Relaxed surfaces of MgAl2O4 (C2/m)

Miller indices refer to the conventional cell with roughly a = 5.3 Å, b = 9.1 Å, c = 7.3 Å, beta = 106.6°. A slab's termination, or an adsorbate's site, needn't be the most stable one. Unless it was free, the lattice is the bulk crystal's, which may come from another functional.

A (001) slab (8 Al, 4 Mg and 16 O atoms), relaxed in r2SCAN:
28
Lattice="5.211 0 0 2.6055 4.5273 0 0 0 27.2564" pbc="T T F"
Mg 3.967 0 7.447
O 0.659 0 7.577
O 3.02 1.644 7.652
O 5.625 2.883 7.652
Al 1.352 1.495 8.273
Al 3.957 3.032 8.273
O 1.293 1.422 9.952
O 3.898 3.105 9.952
Al 1.069 1.517 11.611
Al 3.675 3.01 11.611
O 4.612 1.626 12.204
O 2.006 2.902 12.204
O 1.711 0 12.461
Mg 3.723 0 12.754
Mg 1.489 0 14.502
O 3.501 0 14.795
O 5.811 1.626 15.052
O 3.206 2.902 15.052
Al 4.143 1.517 15.645
Al 6.748 3.01 15.645
O 3.919 1.422 17.304
O 6.525 3.105 17.304
Al 3.86 1.495 18.983
Al 6.466 3.032 18.983
O 2.192 1.644 19.605
O 4.798 2.883 19.605
O 4.553 0 19.68
Mg 1.245 0 19.809
